Relaxed structures: P3m1 CuScS2(11-20) on P42/mnm TiO2(110)

1 cell of CuScS2(11-20) on 2 of TiO2(110), with [0001] along [001]; the film is strained by +0.6% and −1.1% in the plane and +0.3% along its normal. The learned potential PET-MAD placed the film on the substrate, for up to three pairs of terminations. DFT then relaxed up to 6 Å on each side of the interface, with the rest of the substrate held and the rest of the film rigid, and the same atoms of each slab alone.

The strained slab of P3m1 CuScS2(11-20) alone (12 Cu, 24 S and 12 Sc atoms), relaxed in r2SCAN+rVV10:
48
Lattice="5.9148 0 0 0 6.4877 0 0 0 34.56" pbc="T T F"
S 3.051 1.079 6.871
S 5.729 5.142 6.946
Sc 4.335 3.106 7.322
Cu 1.04 0.43 7.518
Sc 4.281 6.363 8.713
Cu 0.708 4.201 8.816
S 5.899 1.967 8.87
S 2.946 4.192 8.965
S 3.009 0.907 10.732
S 5.837 5.228 10.749
Cu 0.767 0.879 10.768
Sc 4.336 3.064 10.812
S 5.86 1.987 12.609
Cu 0.744 4.147 12.608
S 2.986 4.148 12.607
Sc 4.319 6.309 12.609
Cu 0.744 0.904 14.476
S 2.986 0.904 14.475
Sc 4.319 3.065 14.477
S 5.86 5.231 14.477
S 5.86 1.987 16.345
Cu 0.744 4.147 16.344
S 2.986 4.148 16.343
Sc 4.319 6.309 16.345
Cu 0.744 0.904 18.212
S 2.986 0.904 18.211
Sc 4.319 3.065 18.213
S 5.86 5.231 18.213
S 5.86 1.987 20.081
Cu 0.744 4.147 20.08
S 2.986 4.148 20.079
Sc 4.319 6.309 20.081
Cu 0.744 0.904 21.948
S 2.986 0.904 21.947
Sc 4.319 3.065 21.949
S 5.86 5.231 21.949
Sc 4.326 6.312 23.748
S 5.828 1.986 23.801
Cu 0.776 4.123 23.792
S 3.016 4.149 23.827
S 2.946 0.96 25.591
Cu 0.704 0.965 25.728
S 5.898 5.21 25.687
Sc 4.282 3.118 25.859
Cu 1.053 3.682 27.03
Sc 4.326 6.349 27.237
S 5.727 1.892 27.614
S 3.055 4.321 27.699
